Relaxed structures: P63/mmc Lu(10-10) on Pnma MoGe2(100)

3 cells of Lu(10-10) on 2 of MoGe2(100), with [1-210] along [010]; the film is strained by +4.5% and −1.4% in the plane and −0.7% along its normal. The learned potential PET-MAD placed the film on the substrate, for up to three pairs of terminations. DFT then relaxed up to 6 Å on each side of the interface, with the rest of the substrate held and the rest of the film rigid, and the same atoms of each slab alone.

The interface (32 Ge, 24 Lu and 16 Mo atoms), relaxed in r2SCAN+rVV10:
72
Lattice="3.4513 0 0 0 17.1209 0 0 0 35.84" pbc="T T F"
Ge 0.867 7.589 6.619
Ge 0.867 16.15 6.619
Ge 0.858 3.915 6.899
Ge 0.858 12.476 6.899
Mo 0.863 1.462 7.745
Mo 2.585 5.75 7.66
Mo 0.863 10.022 7.745
Mo 2.585 14.31 7.66
Ge 2.591 8.208 8.368
Ge 2.591 16.768 8.368
Ge 2.588 3.132 8.795
Ge 2.588 11.693 8.795
Ge 0.862 5.39 9.578
Ge 0.862 13.951 9.578
Ge 0.864 0.339 10.073
Ge 0.864 8.9 10.073
Mo 0.862 2.801 10.823
Mo 2.589 7.077 10.798
Mo 0.862 11.362 10.823
Mo 2.589 15.637 10.798
Ge 2.588 4.621 11.516
Ge 2.588 13.182 11.516
Ge 2.588 1.124 11.96
Ge 2.588 9.684 11.96
Ge 0.863 7.437 12.762
Ge 0.863 15.997 12.762
Ge 0.863 3.944 13.232
Ge 0.863 12.505 13.225
Mo 0.863 1.459 13.927
Mo 0.863 10.027 13.946
Mo 2.588 14.312 13.947
Mo 2.588 5.755 13.952
Ge 2.588 8.196 14.694
Ge 2.588 16.766 14.686
Ge 2.588 3.176 15.063
Ge 2.588 11.743 15.064
Ge 0.862 5.404 16.042
Ge 0.863 13.979 15.998
Ge 0.863 0.335 16.41
Ge 0.863 8.871 16.401
Mo 0.863 2.845 16.974
Mo 0.862 11.413 17.032
Mo 2.588 7.091 17.145
Mo 2.588 15.649 17.105
Ge 2.588 13.035 17.963
Ge 2.588 4.583 18.073
Ge 2.588 9.837 18.103
Ge 2.588 1.123 18.173
Lu 0.862 14.576 19.436
Lu 0.863 8.211 19.489
Lu 0.862 2.88 19.817
Lu 2.588 11.463 20.442
Lu 2.588 0.054 20.799
Lu 2.588 5.642 20.757
Lu 2.587 8.614 22.538
Lu 2.587 14.235 22.523
Lu 2.587 2.865 22.713
Lu 0.862 11.429 23.508
Lu 0.862 5.776 23.615
Lu 0.862 17.075 23.636
Lu 0.861 2.865 25.608
Lu 0.861 8.572 25.608
Lu 0.861 14.279 25.608
Lu 2.588 0.014 26.605
Lu 2.588 5.721 26.605
Lu 2.588 11.428 26.605
Lu 2.588 2.866 28.477
Lu 2.588 8.573 28.477
Lu 2.588 14.28 28.477
Lu 0.86 0.011 29.434
Lu 0.86 5.718 29.434
Lu 0.86 11.425 29.434

The slab of Pnma MoGe2(100) alone (32 Ge and 16 Mo atoms), relaxed in r2SCAN+rVV10:
48
Lattice="3.4513 0 0 0 17.1209 0 0 0 25.6" pbc="T T F"
Ge 0.867 7.589 7.047
Ge 0.867 16.15 7.047
Ge 0.858 3.915 7.327
Ge 0.858 12.476 7.327
Mo 2.585 5.75 8.088
Mo 2.585 14.31 8.088
Mo 0.863 1.462 8.173
Mo 0.863 10.022 8.173
Ge 2.591 8.208 8.796
Ge 2.591 16.768 8.796
Ge 2.588 3.132 9.223
Ge 2.588 11.693 9.223
Ge 0.862 5.39 10.006
Ge 0.862 13.951 10.006
Ge 0.864 0.339 10.501
Ge 0.864 8.9 10.501
Mo 2.589 7.077 11.226
Mo 2.589 15.637 11.226
Mo 0.862 2.801 11.252
Mo 0.862 11.362 11.252
Ge 2.588 4.621 11.944
Ge 2.588 13.182 11.944
Ge 2.588 1.124 12.388
Ge 2.588 9.684 12.388
Ge 0.863 7.437 13.19
Ge 0.863 15.997 13.19
Ge 0.863 3.937 13.67
Ge 0.863 12.498 13.67
Mo 0.863 1.474 14.38
Mo 2.588 5.752 14.373
Mo 0.863 10.034 14.38
Mo 2.588 14.312 14.373
Ge 2.588 8.204 15.094
Ge 2.588 16.765 15.094
Ge 2.588 3.158 15.581
Ge 2.588 11.719 15.581
Ge 0.863 5.42 16.402
Ge 0.863 13.981 16.402
Ge 0.863 0.35 16.828
Ge 0.863 8.91 16.828
Mo 0.863 2.83 17.519
Mo 2.588 7.106 17.476
Mo 0.863 11.391 17.519
Mo 2.588 15.667 17.476
Ge 2.588 4.659 18.311
Ge 2.588 13.22 18.311
Ge 2.588 1.01 18.599
Ge 2.588 9.57 18.599

The strained slab of P63/mmc Lu(10-10) alone (24 Lu atoms), relaxed in r2SCAN+rVV10:
24
Lattice="3.4513 0 0 0 17.1209 0 0 0 23.04" pbc="T T F"
Lu 0.851 2.892 6.585
Lu 0.851 8.598 6.585
Lu 0.851 14.305 6.585
Lu 2.576 0.038 7.585
Lu 2.576 5.745 7.585
Lu 2.576 11.452 7.585
Lu 2.576 2.892 9.461
Lu 2.576 8.599 9.461
Lu 2.576 14.306 9.461
Lu 0.851 0.039 10.503
Lu 0.851 5.746 10.503
Lu 0.851 11.453 10.503
Lu 0.849 2.893 12.5
Lu 0.849 8.6 12.5
Lu 0.849 14.307 12.5
Lu 2.577 0.042 13.496
Lu 2.577 5.749 13.496
Lu 2.577 11.456 13.496
Lu 2.577 2.895 15.369
Lu 2.577 8.602 15.369
Lu 2.577 14.308 15.369
Lu 0.849 0.039 16.325
Lu 0.849 5.746 16.325
Lu 0.849 11.453 16.325
